Relaxed structures: I-42d ZnGeAs2(100) on Pm-3m SrTiO3(110)

1 cell of ZnGeAs2(100) on 3 of SrTiO3(110), with [010] along [1-10]; the film is strained by +4.8% and −2.4% in the plane and −1.0% along its normal. The learned potential PET-MAD placed the film on the substrate, for up to three pairs of terminations. DFT then relaxed up to 6 Å on each side of the interface, with the rest of the substrate held and the rest of the film rigid, and the same atoms of each slab alone.

The interface (32 As, 16 Ge, 63 O, 21 Sr, 21 Ti and 16 Zn atoms), relaxed in r2SCAN+rVV10:
169
Lattice="0 5.5182 0 -11.7059 0 0 0 0 56" pbc="T T F"
O -9.752 4.438 6.706
O -5.85 4.438 6.706
O -1.948 4.438 6.706
O -11.704 2.602 7.611
O -7.802 2.602 7.611
O -3.9 2.602 7.611
Ti -9.754 3.034 7.734
Ti -5.852 3.034 7.734
Ti -1.95 3.034 7.734
Sr -11.704 0.075 7.788
Sr -7.802 0.075 7.788
Sr -3.901 0.075 7.788
O -9.754 1.203 9.024
O -5.852 1.203 9.024
O -1.95 1.203 9.024
O -9.755 3.964 9.284
O -5.854 3.964 9.284
O -1.952 3.964 9.284
Ti -9.753 0.065 10.512
Ti -5.851 0.065 10.512
Ti -1.949 0.065 10.512
O -7.804 5.502 10.52
O -3.902 5.502 10.52
O 0 5.502 10.52
Sr -11.705 2.793 10.558
Sr -7.803 2.793 10.558
Sr -3.901 2.793 10.558
O -9.755 1.38 11.904
O -5.853 1.38 11.904
O -1.951 1.38 11.904
O -9.755 4.139 11.904
O -5.853 4.139 11.904
O -1.951 4.139 11.904
Sr -7.804 0 13.284
Sr -3.902 0 13.284
Sr 0 0 13.284
Ti -9.755 2.759 13.284
O -7.804 2.759 13.284
Ti -5.853 2.759 13.284
O -3.902 2.759 13.284
Ti -1.951 2.759 13.284
O 0 2.759 13.284
O -9.755 1.38 14.664
O -5.853 1.38 14.664
O -1.951 1.38 14.664
O -9.755 4.139 14.664
O -5.853 4.139 14.664
O -1.951 4.139 14.664
Ti -9.755 0 16.043
O -7.804 0 16.043
Ti -5.853 0 16.043
O -3.902 0 16.043
Ti -1.951 0 16.043
O 0 0 16.043
Sr -7.804 2.759 16.043
Sr -3.902 2.759 16.043
Sr 0 2.759 16.043
O -9.755 1.38 17.423
O -5.853 1.38 17.423
O -1.951 1.38 17.423
O -9.755 4.139 17.423
O -5.853 4.139 17.423
O -1.951 4.139 17.423
Sr -7.804 0 18.802
Sr -3.902 0 18.802
Sr 0 0 18.802
Ti -9.755 2.759 18.802
O -7.804 2.759 18.802
Ti -5.853 2.759 18.802
O -3.902 2.759 18.802
Ti -1.951 2.759 18.802
O 0 2.759 18.802
O -9.748 4.148 20.137
O -5.835 4.204 20.116
O -1.971 4.181 20.101
O -9.749 1.404 20.273
O -5.847 1.445 20.304
O -1.957 1.413 20.265
Sr -11.688 2.752 21.491
Sr -7.856 2.752 21.486
Sr -3.855 2.787 21.465
O -11.683 5.485 21.547
O -7.801 5.474 21.516
Ti -9.745 0.024 21.612
Ti -5.874 0.012 21.553
Ti -1.926 0.019 21.59
O -3.922 5.484 21.635
O -5.919 3.856 22.721
O -1.88 3.859 22.685
O -9.749 3.873 22.774
O -1.904 1.061 23.132
O -5.95 1.037 23.236
O -9.705 1.087 23.182
O -3.913 2.56 24.076
Ti -5.838 2.777 24.107
Ti -1.957 2.9 24.227
Sr -3.872 0.023 24.342
Ti -9.758 2.888 24.276
O -11.688 2.561 24.382
O -7.793 2.627 24.422
Sr -0.039 0.02 24.456
Sr -7.81 5.487 24.675
O -2.055 4.257 25.284
O -5.647 4.143 25.437
O -9.829 4.291 25.428
Zn -10.83 3.824 27.146
Ge -5.453 3.653 27.205
As -3.805 2.054 27.503
As -0.907 5.288 27.681
As -9.502 2.014 27.925
As -7.052 5.218 27.947
Zn -2.3 3.673 29.004
Zn -5.252 1.002 29.247
Ge -11.166 0.826 29.295
Ge -8.298 3.645 29.36
As -0.946 2.303 30.592
As -3.811 5.009 30.566
As -6.747 2.289 30.688
As -9.738 5.01 30.77
Zn -8.231 0.902 32.048
Ge -2.382 0.901 32.005
Ge -5.284 3.692 32.04
Zn -11.219 3.613 32.056
As -9.699 2.285 33.442
As -3.847 2.285 33.447
As -0.911 5.027 33.445
As -6.782 5.056 33.444
Ge -11.166 0.907 34.847
Zn -5.306 0.902 34.84
Ge -8.235 3.659 34.85
Zn -2.389 3.667 34.843
As -6.764 2.268 36.246
As -0.929 2.297 36.245
As -9.7 5.044 36.248
As -3.846 5.044 36.242
Zn -8.242 0.908 37.643
Zn -11.159 3.661 37.641
Ge -5.313 3.666 37.647
Ge -2.382 0.9 37.65
As -9.699 2.285 39.042
As -3.847 2.285 39.048
As -0.911 5.027 39.046
As -6.782 5.056 39.045
Ge -11.166 0.907 40.447
Zn -5.306 0.902 40.441
Zn -2.389 3.667 40.443
Ge -8.235 3.659 40.45
As -6.764 2.268 41.846
As -0.929 2.297 41.845
As -9.7 5.044 41.848
As -3.846 5.044 41.843
Zn -8.242 0.908 43.244
Zn -11.159 3.661 43.241
Ge -5.313 3.666 43.248
Ge -2.382 0.9 43.251
As -9.733 2.27 44.631
As -0.9 4.994 44.575
As -3.87 2.316 44.664
As -6.748 5.07 44.686
Ge -11.173 0.822 46.021
Zn -2.405 3.754 46.025
Zn -5.419 1.088 46.147
Ge -8.229 3.61 46.07
As -1.336 1.873 47.347
As -3.216 0.154 47.368
As -9.914 4.797 47.495
As -6.678 2.573 47.654
Zn -8.27 0.912 47.81
Ge -1.825 0.425 49.278

The strained slab of I-42d ZnGeAs2(100) alone (32 As, 16 Ge and 16 Zn atoms), relaxed in r2SCAN+rVV10:
64
Lattice="0 5.5182 0 -11.7059 0 0 0 0 38.4" pbc="T T F"
Ge -5.97 3.08 7.622
Zn -11.091 3.676 8.985
As -0.975 5.348 9.136
As -9.45 2.034 9.326
As -4.488 2.962 9.475
As -6.341 4.649 9.509
Ge -11.129 0.841 10.741
Zn -2.22 3.895 10.691
Zn -5.273 1.026 10.84
Ge -8.2 3.561 10.824
As -0.914 2.305 12.106
As -9.665 5.001 12.185
As -3.776 5.111 12.166
As -6.791 2.227 12.293
Zn -8.281 0.851 13.629
Ge -2.329 0.949 13.592
Zn -11.164 3.644 13.555
Ge -5.275 3.692 13.575
As -9.671 2.304 14.983
As -3.818 2.304 14.989
As -0.882 5.046 14.987
As -6.753 5.075 14.986
Ge -11.137 0.927 16.388
Zn -5.277 0.921 16.382
Ge -8.206 3.679 16.392
Zn -2.36 3.686 16.384
As -6.735 2.287 17.787
As -0.9 2.316 17.786
As -9.671 5.063 17.789
As -3.817 5.064 17.784
Zn -8.213 0.927 19.185
Ge -2.353 0.919 19.192
Zn -11.13 3.68 19.182
Ge -5.284 3.686 19.189
As -9.671 2.304 20.584
As -3.818 2.304 20.59
As -0.882 5.046 20.587
As -6.753 5.075 20.587
Ge -11.137 0.927 21.989
Zn -5.277 0.921 21.983
Ge -8.206 3.679 21.992
Zn -2.36 3.686 21.985
As -6.735 2.287 23.388
As -0.9 2.316 23.387
As -9.671 5.063 23.39
As -3.817 5.064 23.384
Zn -8.213 0.927 24.785
Ge -2.353 0.919 24.792
Zn -11.13 3.68 24.783
Ge -5.284 3.686 24.789
As -0.871 5.013 26.117
As -9.704 2.289 26.173
As -3.841 2.335 26.206
As -6.719 5.089 26.227
Ge -11.144 0.841 27.562
Ge -8.2 3.629 27.612
Zn -2.376 3.773 27.567
Zn -5.39 1.107 27.689
As -3.187 0.173 28.91
As -1.307 1.893 28.888
As -9.885 4.817 29.036
As -6.649 2.593 29.196
Zn -8.241 0.931 29.352
Ge -1.796 0.444 30.819

The interface (32 As, 16 Ge, 63 O, 21 Sr, 21 Ti and 16 Zn atoms), relaxed in r2SCAN+rVV10:
169
Lattice="0 5.5182 0 -11.7059 0 0 0 0 56" pbc="T T F"
O -9.752 4.438 6.813
O -5.85 4.438 6.813
O -1.948 4.438 6.813
O -11.704 2.602 7.719
O -7.802 2.602 7.719
O -3.9 2.602 7.719
Ti -9.754 3.034 7.842
Ti -5.852 3.034 7.842
Ti -1.95 3.034 7.842
Sr -11.704 0.075 7.895
Sr -7.802 0.075 7.895
Sr -3.901 0.075 7.895
O -9.754 1.203 9.132
O -5.852 1.203 9.132
O -1.95 1.203 9.132
O -9.755 3.964 9.392
O -5.854 3.964 9.392
O -1.952 3.964 9.392
Ti -9.753 0.065 10.619
Ti -5.851 0.065 10.619
Ti -1.949 0.065 10.619
O -7.804 5.502 10.627
O -3.902 5.502 10.627
O 0 5.502 10.627
Sr -11.705 2.793 10.665
Sr -7.803 2.793 10.665
Sr -3.901 2.793 10.665
O -9.755 1.38 12.012
O -5.853 1.38 12.012
O -1.951 1.38 12.012
O -9.755 4.139 12.012
O -5.853 4.139 12.012
O -1.951 4.139 12.012
Sr -7.804 0 13.391
Sr -3.902 0 13.391
Sr 0 0 13.391
Ti -9.755 2.759 13.391
O -7.804 2.759 13.391
Ti -5.853 2.759 13.391
O -3.902 2.759 13.391
Ti -1.951 2.759 13.391
O 0 2.759 13.391
O -9.755 1.38 14.771
O -5.853 1.38 14.771
O -1.951 1.38 14.771
O -9.755 4.139 14.771
O -5.853 4.139 14.771
O -1.951 4.139 14.771
Ti -9.755 0 16.15
O -7.804 0 16.15
Ti -5.853 0 16.15
O -3.902 0 16.15
Ti -1.951 0 16.15
O 0 0 16.15
Sr -7.804 2.759 16.15
Sr -3.902 2.759 16.15
Sr 0 2.759 16.15
O -9.755 1.38 17.53
O -5.853 1.38 17.53
O -1.951 1.38 17.53
O -9.755 4.139 17.53
O -5.853 4.139 17.53
O -1.951 4.139 17.53
Sr -7.804 0 18.91
Sr -3.902 0 18.91
Sr 0 0 18.91
Ti -9.755 2.759 18.91
O -7.804 2.759 18.91
Ti -5.853 2.759 18.91
O -3.902 2.759 18.91
Ti -1.951 2.759 18.91
O 0 2.759 18.91
O -9.762 4.163 20.204
O -5.832 4.165 20.219
O -9.771 1.396 20.339
O -1.945 1.381 20.339
O -1.96 4.118 20.29
O -5.839 1.409 20.355
Sr -7.835 2.749 21.641
Sr -3.9 2.748 21.621
Ti -9.783 0 21.689
Ti -5.849 0.02 21.668
Ti -1.959 0.043 21.668
Sr -11.686 2.747 21.653
O -0.027 5.449 21.665
O -7.791 5.464 21.652
O -3.881 5.49 21.654
O -9.781 3.915 22.839
O -5.776 3.902 22.855
O -2.001 4.005 23.02
O -5.817 1.107 23.206
O -9.794 1.154 23.156
O -1.938 1.207 23.197
O -7.793 2.666 24.339
Sr -7.83 5.479 24.265
Sr -0.006 0.03 24.438
Ti -5.873 2.909 24.388
Ti -1.971 2.896 24.419
Sr -3.912 5.48 24.438
O -0.042 2.579 24.517
Ti -9.771 2.941 24.48
O -3.845 2.491 24.562
O -9.818 4.409 25.405
O -5.771 4.24 25.485
O -1.939 4.243 25.737
As -9.438 1.894 27.04
As -7.533 0.342 27.168
Zn -1.433 4.336 27.593
Ge -11.415 0.752 28.193
Ge -8.539 3.949 28.307
Zn -5.784 1.02 28.651
As -0.953 2.598 29.331
As -3.853 5.292 29.316
As -6.921 2.789 29.702
As -9.925 5.25 29.812
Ge -2.563 1.322 30.753
Ge -5.358 4.122 30.947
Zn -8.395 1.246 30.967
Zn -11.458 3.892 31.032
As -3.964 2.638 32.288
As -1.142 5.458 32.286
As -9.862 2.621 32.355
As -6.892 5.439 32.354
Ge -11.307 1.263 33.729
Zn -5.447 1.258 33.722
Ge -8.376 4.015 33.732
Zn -2.53 4.023 33.725
As -6.905 2.624 35.128
As -1.07 2.653 35.127
As -9.841 5.4 35.13
As -3.987 5.4 35.124
Zn -8.383 1.264 36.525
Ge -2.523 1.256 36.532
Zn -11.3 4.017 36.523
Ge -5.454 4.022 36.529
As -9.84 2.641 37.925
As -3.988 2.641 37.93
As -6.923 5.412 37.927
As -1.052 5.383 37.928
Ge -11.307 1.263 39.329
Zn -5.447 1.258 39.323
Ge -8.376 4.015 39.332
Zn -2.53 4.023 39.325
As -6.905 2.624 40.728
As -1.07 2.653 40.727
As -9.841 5.4 40.73
As -3.987 5.4 40.725
Zn -8.383 1.264 42.126
Ge -2.523 1.256 42.133
Zn -11.3 4.017 42.123
Ge -5.454 4.022 42.129
As -9.84 2.641 43.525
As -3.988 2.641 43.531
As -6.923 5.412 43.528
As -1.052 5.383 43.528
Zn -5.5 1.332 44.833
Zn -2.479 3.986 44.935
Ge -11.242 1.228 44.957
Ge -8.402 3.969 44.996
As -4.007 5.511 46.083
As -1.048 2.526 46.34
As -6.778 2.715 46.369
As -9.81 5.375 46.52
Zn -7.496 0.617 47.383
Zn -0.193 4.37 47.591
Ge -2.759 1.348 47.671
Ge -5.541 4.478 47.65
As -3.724 3.304 49.084
As -1.926 5.068 49.189

The strained slab of I-42d ZnGeAs2(100) alone (32 As, 16 Ge and 16 Zn atoms), relaxed in r2SCAN+rVV10:
64
Lattice="0 5.5182 0 -11.7059 0 0 0 0 35.84" pbc="T T F"
As -7.806 0.199 6.668
As -9.595 1.973 6.786
Ge -11.414 0.808 8.212
Ge -8.622 3.926 8.192
Zn -6.07 0.886 8.25
Zn -1.655 4.654 8.453
As -3.969 5.427 9.284
As -0.928 2.578 9.482
As -6.927 2.73 9.511
As -9.895 5.262 9.774
Ge -2.582 1.339 10.811
Zn -8.341 1.248 10.9
Ge -5.386 4.047 10.852
Zn -11.381 3.927 11.081
As -9.826 2.582 12.342
As -4 2.648 12.286
As -6.878 5.396 12.298
As -1.152 5.43 12.297
Ge -11.31 1.244 13.712
Zn -5.45 1.238 13.706
Ge -8.38 3.996 13.716
Zn -2.533 4.003 13.708
As -6.909 2.604 15.111
As -1.074 2.633 15.11
As -9.845 5.38 15.113
As -3.991 5.381 15.108
Zn -8.386 1.244 16.509
Ge -2.526 1.236 16.516
Zn -11.303 3.997 16.506
Ge -5.457 4.003 16.512
As -9.844 2.622 17.908
As -3.992 2.621 17.914
As -6.927 5.392 17.911
As -1.056 5.364 17.911
Ge -11.31 1.244 19.313
Zn -5.45 1.238 19.307
Ge -8.38 3.996 19.316
Zn -2.533 4.003 19.309
As -6.909 2.604 20.712
As -1.074 2.633 20.711
As -9.845 5.38 20.714
As -3.991 5.381 20.708
Zn -8.386 1.244 22.109
Ge -2.526 1.236 22.116
Zn -11.303 3.997 22.107
Ge -5.457 4.003 22.113
As -9.844 2.622 23.509
As -3.992 2.621 23.514
As -6.927 5.392 23.511
As -1.056 5.364 23.512
Zn -5.503 1.313 24.816
Ge -11.246 1.209 24.941
Zn -2.482 3.966 24.919
Ge -8.405 3.949 24.98
As -4.01 5.491 26.066
As -1.052 2.506 26.323
As -6.781 2.696 26.353
As -9.814 5.355 26.504
Zn -7.5 0.598 27.367
Zn -0.197 4.35 27.574
Ge -5.544 4.459 27.634
Ge -2.762 1.328 27.655
As -3.727 3.285 29.068
As -1.93 5.048 29.173
